Relaxed surfaces of VP2O7 (C2/c)

Miller indices refer to the conventional cell with roughly a = 15.1 Å, b = 4.2 Å, c = 9.6 Å, beta = 126.5°. A slab's termination, or an adsorbate's site, needn't be the most stable one. Unless it was free, the lattice is the bulk crystal's, which may come from another functional.

A (20-1) slab with OH added as an adsorbate (1 H, 29 O, 8 P and 4 V atoms, net moment 1 μB), relaxed in r2SCAN+U with the first 14 atoms held:
42
Lattice="2.0839 7.9188 0 -8.3354 0 0 0 0 21.6992" pbc="T T F"
O -7.549 1.282 5.924
O -3.386 1.269 5.934
O -5.146 2.71 7.07
O -0.98 2.709 7.064
P -4.058 1.507 7.196
P 0.11 1.509 7.185
O -6.751 4.55 7.484
O -2.579 4.552 7.482
O -4.633 6.415 7.695
O -0.476 6.414 7.712
O -0.552 0.375 7.946
V -3.058 6.408 7.906
V 1.103 6.406 7.905
O -4.722 0.382 7.968
P -6.167 3.306 8.118
P -1.995 3.307 8.097
O -7.259 2.188 8.316
O -3.086 2.193 8.321
O -1.322 3.553 9.416
O -5.53 3.532 9.465
O -2.828 6.159 9.778
O 1.356 6.157 9.761
O -5.218 7.578 10.804
O -1.009 7.442 10.879
O -5.589 1.427 10.992
P -6.251 6.399 11.045
P -2.154 6.389 11.098
O -1.493 1.347 11.23
V -1.198 3.278 11.297
V -5.161 3.276 11.385
O -3.561 3.272 11.382
O 0.367 3.318 11.526
O -5.539 5.194 11.583
P -6.285 0.365 11.834
O -1.652 5.148 11.769
P -2.123 0.211 12.004
O 1.088 6.947 12.123
O -3.17 7.082 12.091
O -5.545 2.979 13.03
O -6.921 0.781 13.088
O -2.787 0.412 13.276
H -6.239 2.307 13.293

A (20-1) slab with OH added as an adsorbate (1 H, 29 O, 8 P and 4 V atoms, net moment 1 μB), relaxed in r2SCAN+U with the first 14 atoms held:
42
Lattice="2.0839 7.9188 0 -8.3354 0 0 0 0 21.6992" pbc="T T F"
O -7.549 1.282 5.924
O -3.386 1.269 5.934
O -5.146 2.71 7.07
O -0.98 2.709 7.064
P -4.058 1.507 7.196
P 0.11 1.509 7.185
O -6.751 4.55 7.484
O -2.579 4.552 7.482
O -4.633 6.415 7.695
O -0.476 6.414 7.712
O -0.552 0.375 7.946
V -3.058 6.408 7.906
V 1.103 6.406 7.905
O -4.722 0.382 7.968
P -6.17 3.304 8.105
P -1.987 3.31 8.137
O -7.254 2.184 8.318
O -3.095 2.192 8.316
O -1.377 3.504 9.497
O -5.547 3.551 9.454
O 1.48 6.222 9.745
O -2.845 6.102 9.762
O -0.938 7.374 10.741
O -5.099 7.707 10.79
O -1.553 1.348 11.024
O -5.274 1.355 11.014
P -2.048 6.314 11.007
P -6.121 6.494 11.016
V -5.312 3.367 11.363
V -1.822 3.195 11.544
O -1.433 5.114 11.628
O -5.336 5.366 11.575
P -6.029 0.313 11.746
O -3.496 3.284 11.798
P -2.106 0.207 11.865
O -3.052 6.974 12.065
O 1.187 7.056 12.063
O -6.449 3.169 12.47
O -1.129 2.996 12.934
O -2.811 0.402 13.116
O -6.655 0.679 13.097
H -6.752 1.669 13.177

A (20-1) slab with O added as an adsorbate (29 O, 8 P and 4 V atoms), relaxed in r2SCAN+U with the first 14 atoms held:
41
Lattice="2.0839 7.9188 0 -8.3354 0 0 0 0 21.6992" pbc="T T F"
O -7.549 1.282 5.924
O -3.386 1.269 5.934
O -5.146 2.71 7.07
O -0.98 2.709 7.064
P -4.058 1.507 7.196
P 0.11 1.509 7.185
O -6.751 4.55 7.484
O -2.579 4.552 7.482
O -4.633 6.415 7.695
O -0.476 6.414 7.712
O -0.552 0.375 7.946
V -3.058 6.408 7.906
V 1.103 6.406 7.905
O -4.722 0.382 7.968
P -6.165 3.308 8.11
P -2 3.305 8.088
O -7.262 2.192 8.313
O -3.083 2.194 8.323
O -5.518 3.544 9.442
O -1.32 3.554 9.417
O -2.789 6.107 9.76
O 1.281 6.175 9.784
O -5.237 7.494 10.827
O -1.068 7.511 10.871
O -5.592 1.284 11.071
P -6.355 6.423 11.096
P -2.131 6.37 11.083
O -1.551 1.46 11.211
V -1.016 3.295 11.247
V -5.662 3.242 11.358
O 0.607 3.231 11.395
O -3.689 3.31 11.493
O -1.497 5.131 11.689
O -5.799 5.207 11.747
P -6.302 0.25 11.911
P -2.205 0.319 11.99
O -3.179 6.92 12.107
O 0.995 7.087 12.129
O -4.365 3.178 12.644
O -6.954 0.603 13.16
O -2.887 0.569 13.242

A (20-1) slab (28 O, 8 P and 4 V atoms), relaxed in r2SCAN+U with the first 14 atoms held:
40
Lattice="2.0839 7.9188 0 -8.3354 0 0 0 0 21.6992" pbc="T T F"
O -7.549 1.282 5.924
O -3.386 1.269 5.934
O -5.146 2.71 7.07
O -0.98 2.709 7.064
P -4.058 1.507 7.196
P 0.11 1.509 7.185
O -6.751 4.55 7.484
O -2.579 4.552 7.482
O -4.633 6.415 7.695
O -0.476 6.414 7.712
O -0.552 0.375 7.946
V -3.058 6.408 7.906
V 1.103 6.406 7.905
O -4.722 0.382 7.968
P -6.165 3.305 8.099
P -1.988 3.311 8.119
O -7.255 2.19 8.318
O -3.089 2.196 8.32
O -5.488 3.518 9.429
O -1.346 3.527 9.47
O 1.387 6.13 9.753
O -3.026 6.162 9.779
O -1.159 7.519 10.714
O -1.623 1.367 10.961
P -2.239 6.431 11.029
O -5.267 7.506 10.962
P -6.361 6.384 11.111
V -5.223 3.301 11.308
V -1.774 3.258 11.412
O -5.862 1.508 11.467
O -1.572 5.21 11.571
P -2.263 0.289 11.829
O -3.469 3.272 11.793
O -5.824 5.125 11.756
P -6.419 0.25 12.14
O -3.17 7.043 12.133
O 0.887 7.005 12.05
O -0.865 3.1 12.673
O -2.945 0.594 13.069
O -7.087 0.325 13.419

A (20-1) slab with O2H added as an adsorbate (1 H, 30 O, 8 P and 4 V atoms, net moment 1 μB), relaxed in r2SCAN+U with the first 14 atoms held:
43
Lattice="2.0839 7.9188 0 -8.3354 0 0 0 0 21.6992" pbc="T T F"
O -7.549 1.282 5.924
O -3.386 1.269 5.934
O -5.146 2.71 7.07
O -0.98 2.709 7.064
P -4.058 1.507 7.196
P 0.11 1.509 7.185
O -6.751 4.55 7.484
O -2.579 4.552 7.482
O -4.633 6.415 7.695
O -0.476 6.414 7.712
O -0.552 0.375 7.946
V -3.058 6.408 7.906
V 1.103 6.406 7.905
O -4.722 0.382 7.968
P -6.166 3.306 8.118
P -1.999 3.304 8.096
O -7.261 2.189 8.314
O -3.087 2.191 8.32
O -1.341 3.537 9.425
O -5.529 3.52 9.464
O -2.783 6.158 9.769
O 1.352 6.206 9.766
O -5.213 7.613 10.833
O -0.998 7.469 10.913
P -6.248 6.442 11.047
O -5.578 1.42 11.124
P -2.125 6.385 11.098
V -1.093 3.284 11.292
O -1.508 1.393 11.386
V -5.225 3.313 11.411
O 0.485 3.331 11.415
O -3.645 3.245 11.486
O -5.543 5.227 11.57
O -1.593 5.133 11.74
P -6.277 0.334 11.927
P -2.132 0.199 12.079
O -3.158 7.021 12.094
O 1.093 6.956 12.143
O -5.706 3.113 13.102
O -6.904 0.607 13.212
O -2.808 0.313 13.355
O -4.889 2.503 14.042
H -5.498 1.805 14.358

A (20-1) slab with O2H added as an adsorbate (1 H, 30 O, 8 P and 4 V atoms, net moment 1 μB), relaxed in r2SCAN+U with the first 14 atoms held:
43
Lattice="2.0839 7.9188 0 -8.3354 0 0 0 0 21.6992" pbc="T T F"
O -7.549 1.282 5.924
O -3.386 1.269 5.934
O -5.146 2.71 7.07
O -0.98 2.709 7.064
P -4.058 1.507 7.196
P 0.11 1.509 7.185
O -6.751 4.55 7.484
O -2.579 4.552 7.482
O -4.633 6.415 7.695
O -0.476 6.414 7.712
O -0.552 0.375 7.946
V -3.058 6.408 7.906
V 1.103 6.406 7.905
O -4.722 0.382 7.968
P -6.166 3.306 8.118
P -1.998 3.305 8.096
O -7.261 2.189 8.315
O -3.087 2.191 8.32
O -1.339 3.539 9.425
O -5.529 3.521 9.464
O -2.779 6.158 9.768
O 1.347 6.197 9.766
O -5.21 7.599 10.82
O -0.998 7.474 10.913
P -6.25 6.436 11.045
O -5.58 1.412 11.111
P -2.122 6.386 11.097
V -1.084 3.286 11.29
O -1.506 1.398 11.376
V -5.227 3.306 11.411
O 0.495 3.329 11.413
O -3.647 3.251 11.481
O -5.555 5.22 11.577
O -1.587 5.134 11.738
P -6.28 0.329 11.918
P -2.129 0.206 12.074
O -3.156 7.02 12.094
O 1.093 6.962 12.138
O -5.697 3.096 13.102
O -6.913 0.609 13.197
O -2.8 0.326 13.353
O -4.847 2.53 14.039
H -5.458 1.891 14.455

A (20-1) slab with O2H added as an adsorbate (1 H, 30 O, 8 P and 4 V atoms, net moment 1 μB), relaxed in r2SCAN+U with the first 14 atoms held:
43
Lattice="2.0839 7.9188 0 -8.3354 0 0 0 0 21.6992" pbc="T T F"
O -7.549 1.282 5.924
O -3.386 1.269 5.934
O -5.146 2.71 7.07
O -0.98 2.709 7.064
P -4.058 1.507 7.196
P 0.11 1.509 7.185
O -6.751 4.55 7.484
O -2.579 4.552 7.482
O -4.633 6.415 7.695
O -0.476 6.414 7.712
O -0.552 0.375 7.946
V -3.058 6.408 7.906
V 1.103 6.406 7.905
O -4.722 0.382 7.968
P -6.168 3.306 8.119
P -1.995 3.306 8.095
O -7.26 2.187 8.315
O -3.085 2.193 8.321
O -1.318 3.555 9.41
O -5.537 3.525 9.469
O -2.805 6.163 9.777
O 1.343 6.168 9.764
O -5.204 7.551 10.809
O -1.006 7.469 10.891
P -6.26 6.394 11.05
O -5.599 1.408 11.065
P -2.129 6.388 11.097
O -1.474 1.37 11.271
O -3.568 3.263 11.334
V -1.113 3.283 11.278
V -5.159 3.265 11.387
O 0.463 3.302 11.434
O -5.577 5.18 11.597
O -1.595 5.143 11.745
P -6.289 0.322 11.874
P -2.115 0.223 12.023
O -3.156 7.044 12.104
O 1.085 6.956 12.127
O -6.957 0.659 13.13
O -5.323 3.114 13.14
O -2.783 0.421 13.294
H -6.815 2.183 13.714
O -6.499 3.122 13.87

A (20-1) slab (28 O, 8 P and 4 V atoms), relaxed in r2SCAN+U with the first 14 atoms held:
40
Lattice="2.0839 7.9188 0 -8.3354 0 0 0 0 21.6992" pbc="T T F"
O -7.549 1.282 5.924
O -3.386 1.269 5.934
O -5.146 2.71 7.07
O -0.98 2.709 7.064
P -4.058 1.507 7.196
P 0.11 1.509 7.185
O -6.751 4.55 7.484
O -2.579 4.552 7.482
O -4.633 6.415 7.695
O -0.476 6.414 7.712
O -0.552 0.375 7.946
V -3.058 6.408 7.906
V 1.103 6.406 7.905
O -4.722 0.382 7.968
P -6.167 3.305 8.101
P -1.996 3.307 8.099
O -7.257 2.191 8.317
O -3.087 2.194 8.32
O -5.5 3.547 9.426
O -1.326 3.549 9.422
O -2.854 6.151 9.781
O 1.325 6.156 9.777
O -5.258 7.515 10.888
O -1.091 7.509 10.879
P -6.347 6.4 11.103
P -2.183 6.397 11.103
O -5.711 1.411 11.243
O -1.541 1.404 11.237
V -5.283 3.3 11.299
V -1.12 3.297 11.298
O -3.705 3.289 11.5
O 0.456 3.291 11.504
O -5.762 5.156 11.722
O -1.599 5.154 11.722
P -6.37 0.282 12.013
P -2.206 0.278 12.006
O -3.198 6.999 12.136
O 0.966 6.995 12.133
O -7.041 0.517 13.276
O -2.882 0.513 13.266
